Relaxed structures: P2/c InNbO4(110) on Pm-3m LaAlO3(110)

1 cell of InNbO4(110) on 2 of LaAlO3(110), with [001] along [1-10]; the film is strained by +3.8% and −0.1% in the plane and −1.7% along its normal. The learned potential PET-MAD placed the film on the substrate, for up to three pairs of terminations. DFT then relaxed up to 6 Å on each side of the interface, with the rest of the substrate held and the rest of the film rigid, and the same atoms of each slab alone.

The interface (14 Al, 10 In, 14 La, 10 Nb and 82 O atoms), relaxed in r2SCAN+rVV10:
130
Lattice="0 5.3384 0 -7.5497 0 0 0 0 50.4" pbc="T T F"
O -5.662 4.324 6.819
O -1.887 4.324 6.819
O -7.549 2.528 7.72
O -3.774 2.528 7.72
La -3.774 5.275 7.784
La 0.001 5.275 7.784
Al -5.661 2.824 7.893
Al -1.886 2.824 7.893
O -5.661 1.278 9.028
O -1.886 1.278 9.028
O -5.662 3.895 9.345
O -1.887 3.895 9.345
Al -5.661 0.003 10.503
O -3.775 0.019 10.504
Al -1.887 0.003 10.503
O 0 0.019 10.504
La -3.777 2.647 10.529
La -0.002 2.647 10.529
O -5.662 1.38 11.797
O -1.887 1.38 11.797
O -5.66 4.064 11.912
O -1.885 4.064 11.912
La -3.775 0 13.179
La 0 0 13.179
Al -5.662 2.669 13.179
O -3.775 2.669 13.179
Al -1.887 2.669 13.179
O 0 2.669 13.179
O -5.662 1.335 14.514
O -1.887 1.335 14.514
O -5.662 4.004 14.514
O -1.887 4.004 14.514
Al -5.662 0 15.849
O -3.775 0 15.849
Al -1.887 0 15.849
O 0 0 15.849
La -3.775 2.669 15.849
La 0 2.669 15.849
O -5.662 1.335 17.183
O -1.887 1.335 17.183
O -5.662 4.004 17.183
O -1.887 4.004 17.183
La -3.775 0 18.518
La 0 0 18.518
Al -5.662 2.669 18.518
O -3.775 2.669 18.518
Al -1.887 2.669 18.518
O 0 2.669 18.518
O -1.936 1.281 19.802
O -5.696 4.079 19.778
O -5.608 1.401 19.933
O -1.849 3.956 19.906
La -0.006 2.66 21.148
Al -1.887 0.011 21.211
O -7.544 0.124 21.175
La -3.777 2.676 21.159
O -3.771 5.22 21.216
Al -5.668 5.319 21.218
O -1.974 1.428 22.425
O -5.779 3.85 22.359
O -1.706 4.066 22.622
O -5.536 1.219 22.705
Al -1.853 2.63 23.79
Al -5.629 2.733 23.8
O -3.742 2.986 23.827
O -7.506 2.35 23.934
La -3.936 0.003 24.016
La -0.189 5.326 24.018
O -6.022 4.165 24.928
O -2.287 1.267 25.042
O -1.648 3.623 25.398
O -5.085 1.818 25.539
Nb -3.376 2.628 26.114
In -7.189 2.788 26.139
O -3.911 4.346 26.583
O -0.153 0.825 26.718
O -2.986 1.872 27.773
O -6.768 3.741 27.913
In -3.927 0.032 28.426
Nb -0.16 0.105 28.434
O -1.839 4.583 28.617
O -5.761 1.09 28.684
O -0.507 1.766 29.454
O -4.424 3.55 29.49
Nb -6.131 2.761 29.684
In -2.363 2.757 29.725
O -7.077 4.45 30.243
O -3.318 0.9 30.382
O -6.017 2.002 31.399
O -2.256 3.812 31.549
Nb -3.246 0.146 32.112
In -7.008 0.151 32.076
O -1.31 1.152 32.323
O -4.942 4.691 32.287
O -3.589 1.825 33.115
O -7.509 3.621 33.154
Nb -1.655 2.826 33.329
In -5.442 2.822 33.365
O -2.64 4.503 33.89
O -6.43 0.971 34.041
O -1.583 2.054 35.052
O -5.372 3.865 35.202
In -2.575 0.204 35.729
Nb -6.362 0.199 35.765
O -0.508 4.744 35.94
O -4.426 1.205 35.976
O -6.705 1.877 36.768
O -3.075 3.674 36.806
Nb -4.771 2.879 36.982
In -1.008 2.875 37.017
O -5.756 4.556 37.543
O -1.997 1.024 37.694
O -4.697 2.08 38.694
O -0.939 3.936 38.849
In -5.669 0.25 39.371
Nb -1.881 0.266 39.42
O -3.569 4.782 39.606
O -7.495 1.277 39.651
O -2.232 1.946 40.412
O -6.153 3.762 40.423
In -4.093 2.908 40.598
Nb -0.305 2.968 40.653
O -1.22 4.692 41.236
O -4.946 1.045 41.323
O -0.307 2.344 42.37
O -4.288 3.735 42.489
Nb -4.655 0.11 42.917
In -0.885 0.461 42.982
O -6.424 0.126 43.626
O -2.922 0.613 43.562

The strained slab of P2/c InNbO4(110) alone (10 In, 10 Nb and 40 O atoms), relaxed in r2SCAN+rVV10:
60
Lattice="0 5.3384 0 -7.5497 0 0 0 0 32" pbc="T T F"
O -1.589 2.892 6.902
O -5.089 2.391 6.975
In -7.128 2.566 7.549
Nb -3.358 2.901 7.615
O -3.734 4.608 8.053
O -0.153 0.685 8.174
O -3.067 1.976 9.213
O -6.793 3.672 9.308
In -3.917 0.109 9.944
Nb -0.157 0.058 9.892
O -5.782 1.076 10.131
O -1.86 4.606 10.121
O -0.521 1.747 10.899
O -4.454 3.577 10.947
Nb -6.142 2.752 11.123
In -2.355 2.774 11.166
O -7.081 4.423 11.694
O -3.324 0.942 11.855
O -6.018 2 12.853
O -2.257 3.811 13.003
In -7.01 0.149 13.53
Nb -3.247 0.145 13.566
O -4.943 4.69 13.741
O -1.311 1.151 13.777
O -3.591 1.823 14.569
O -7.51 3.62 14.607
In -5.443 2.821 14.819
Nb -1.656 2.825 14.783
O -2.642 4.501 15.344
O -6.432 0.969 15.495
O -1.584 2.053 16.506
O -5.373 3.863 16.656
Nb -6.363 0.197 17.219
In -2.576 0.202 17.183
O -4.427 1.204 17.43
O -0.509 4.742 17.394
O -6.707 1.876 18.222
O -3.076 3.673 18.26
Nb -4.772 2.877 18.436
In -1.01 2.873 18.471
O -5.758 4.554 18.997
O -1.998 1.022 19.148
O -4.698 2.078 20.148
O -0.94 3.934 20.303
In -5.67 0.249 20.825
Nb -1.883 0.265 20.874
O -7.497 1.276 21.105
O -3.57 4.78 21.06
O -2.233 1.944 21.866
O -6.154 3.76 21.878
In -4.094 2.906 22.052
Nb -0.306 2.966 22.107
O -1.221 4.691 22.69
O -4.947 1.043 22.777
O -0.308 2.342 23.824
O -4.289 3.733 23.943
Nb -4.656 0.108 24.371
In -0.887 0.459 24.436
O -2.923 0.611 25.015
O -6.425 0.124 25.08
